Relaxed surfaces of FeNiSi (Pnma)

Miller indices refer to the conventional cell with roughly a = 5.2 Å, b = 3.7 Å, c = 6.9 Å. A slab's termination, or an adsorbate's site, needn't be the most stable one. Unless it was free, the lattice is the bulk crystal's, which may come from another functional.

A (101) slab (8 Fe, 8 Ni and 8 Si atoms, net moment 0.4 μB), relaxed in RPBE:
24
Lattice="3.6407 0 0 0 8.9053 0 0 0 21.8074" pbc="T T F"
Si 0.91 6.943 7.071
Fe 2.731 8.638 7.351
Fe 0.91 4.542 7.651
Ni 2.731 2.538 7.775
Si 0.91 1.197 7.921
Ni 2.731 6.326 8.355
Ni 0.91 8.028 9.16
Si 2.731 4.248 9.307
Ni 0.91 2.864 9.574
Fe 2.731 0.887 9.878
Fe 0.91 5.588 10.303
Si 2.731 7.419 10.425
Si 0.91 1.487 11.382
Fe 2.731 3.318 11.505
Fe 0.91 8.019 11.93
Ni 2.731 6.041 12.233
Si 0.91 4.658 12.5
Ni 2.731 0.877 12.648
Ni 0.91 2.579 13.452
Si 2.731 7.708 13.886
Ni 0.91 6.368 14.033
Fe 2.731 4.363 14.156
Fe 0.91 0.268 14.456
Si 2.731 1.962 14.736

A (101) slab with Cl added as an adsorbate (1 Cl, 16 Fe, 16 Ni and 16 Si atoms), relaxed in RPBE with the first 24 atoms held:
49
Lattice="7.2814 0 0 0 8.9053 0 0 0 21.8074" pbc="T T F"
Si 0.91 6.943 5.821
Si 4.551 6.943 5.821
Fe 2.731 8.638 6.101
Fe 6.371 8.638 6.101
Fe 0.91 4.542 6.401
Fe 4.551 4.542 6.401
Ni 2.731 2.538 6.525
Ni 6.371 2.538 6.525
Si 0.91 1.197 6.671
Si 4.551 1.197 6.671
Ni 2.731 6.326 7.105
Ni 6.371 6.326 7.105
Ni 0.91 8.028 7.91
Ni 4.551 8.028 7.91
Si 2.731 4.248 8.057
Si 6.371 4.248 8.057
Ni 0.91 2.864 8.324
Ni 4.551 2.864 8.324
Fe 2.731 0.887 8.628
Fe 6.371 0.887 8.628
Fe 0.91 5.588 9.053
Fe 4.551 5.588 9.053
Si 2.731 7.419 9.175
Si 6.371 7.419 9.175
Si 0.91 1.497 10.138
Si 4.551 1.46 10.092
Fe 2.705 3.298 10.312
Fe 6.397 3.298 10.312
Fe 4.551 7.914 10.734
Fe 0.91 7.974 10.673
Ni 2.729 5.982 10.956
Ni 6.373 5.982 10.956
Si 4.551 4.602 11.184
Ni 2.734 0.769 11.312
Ni 6.367 0.769 11.312
Si 0.91 4.617 11.308
Ni 4.551 2.482 12.122
Ni 0.91 2.538 12.239
Si 2.728 7.658 12.578
Si 6.374 7.658 12.578
Ni 0.91 6.346 12.774
Ni 4.551 6.317 12.836
Fe 2.821 4.206 12.938
Fe 6.281 4.206 12.938
Fe 0.91 0.186 13.157
Fe 4.551 0.187 13.163
Si 2.748 1.831 13.42
Si 6.354 1.831 13.42
Cl 4.551 4.912 14.66

A (101) slab with OH added as an adsorbate (16 Fe, 1 H, 16 Ni, 1 O and 16 Si atoms, net moment 0.2 μB), relaxed in RPBE with the first 24 atoms held:
50
Lattice="7.2814 0 0 0 8.9053 0 0 0 21.8074" pbc="T T F"
Si 0.91 6.943 5.821
Si 4.551 6.943 5.821
Fe 2.731 8.638 6.101
Fe 6.371 8.638 6.101
Fe 0.91 4.542 6.401
Fe 4.551 4.542 6.401
Ni 2.731 2.538 6.525
Ni 6.371 2.538 6.525
Si 0.91 1.197 6.671
Si 4.551 1.197 6.671
Ni 2.731 6.326 7.105
Ni 6.371 6.326 7.105
Ni 0.91 8.028 7.91
Ni 4.551 8.028 7.91
Si 2.731 4.248 8.057
Si 6.371 4.248 8.057
Ni 0.91 2.864 8.324
Ni 4.551 2.864 8.324
Fe 2.731 0.887 8.628
Fe 6.371 0.887 8.628
Fe 0.91 5.588 9.053
Fe 4.551 5.588 9.053
Si 2.731 7.419 9.175
Si 6.371 7.419 9.175
Si 0.91 1.453 10.088
Si 4.551 1.507 10.147
Fe 2.77 3.302 10.308
Fe 6.332 3.302 10.308
Fe 0.91 7.919 10.735
Fe 4.551 7.979 10.674
Ni 2.733 5.983 10.959
Ni 6.369 5.983 10.958
Si 0.91 4.59 11.152
Ni 2.728 0.78 11.318
Ni 6.373 0.78 11.318
Si 4.551 4.624 11.325
Ni 0.91 2.481 12.11
Ni 4.551 2.558 12.26
Si 2.732 7.664 12.582
Si 6.37 7.664 12.582
Ni 0.91 6.331 12.817
Ni 4.551 6.355 12.78
Fe 2.596 4.238 12.971
Fe 6.506 4.238 12.971
Fe 0.91 0.198 13.169
Fe 4.551 0.197 13.155
Si 2.71 1.85 13.426
Si 6.392 1.85 13.426
O 0.91 4.861 14.192
H 0.91 5.141 15.122

A (101) slab (16 Fe, 16 Ni and 16 Si atoms, net moment 0.7 μB), relaxed in RPBE with the first 24 atoms held:
48
Lattice="7.2814 0 0 0 8.9053 0 0 0 21.8074" pbc="T T F"
Si 0.91 6.943 5.821
Si 4.551 6.943 5.821
Fe 2.731 8.638 6.101
Fe 6.371 8.638 6.101
Fe 0.91 4.542 6.401
Fe 4.551 4.542 6.401
Ni 2.731 2.538 6.525
Ni 6.371 2.538 6.525
Si 0.91 1.197 6.671
Si 4.551 1.197 6.671
Ni 2.731 6.326 7.105
Ni 6.371 6.326 7.105
Ni 0.91 8.028 7.91
Ni 4.551 8.028 7.91
Si 2.731 4.248 8.057
Si 6.371 4.248 8.057
Ni 0.91 2.864 8.324
Ni 4.551 2.864 8.324
Fe 2.731 0.887 8.628
Fe 6.371 0.887 8.628
Fe 0.91 5.588 9.053
Fe 4.551 5.588 9.053
Si 2.731 7.419 9.175
Si 6.371 7.419 9.175
Si 0.91 1.48 10.128
Si 4.551 1.483 10.13
Fe 2.732 3.314 10.255
Fe 6.37 3.314 10.255
Fe 0.91 8.012 10.679
Fe 4.551 8.014 10.677
Ni 2.729 6.037 10.984
Ni 6.373 6.037 10.984
Si 0.91 4.65 11.249
Si 4.551 4.655 11.252
Ni 2.731 0.871 11.395
Ni 6.37 0.871 11.395
Ni 0.91 2.568 12.195
Ni 4.551 2.574 12.204
Si 2.731 7.702 12.638
Si 6.37 7.702 12.638
Ni 0.91 6.36 12.781
Ni 4.551 6.365 12.78
Fe 2.724 4.351 12.904
Fe 6.378 4.351 12.904
Fe 0.91 0.257 13.204
Fe 4.551 0.258 13.204
Si 2.728 1.952 13.485
Si 6.374 1.952 13.485
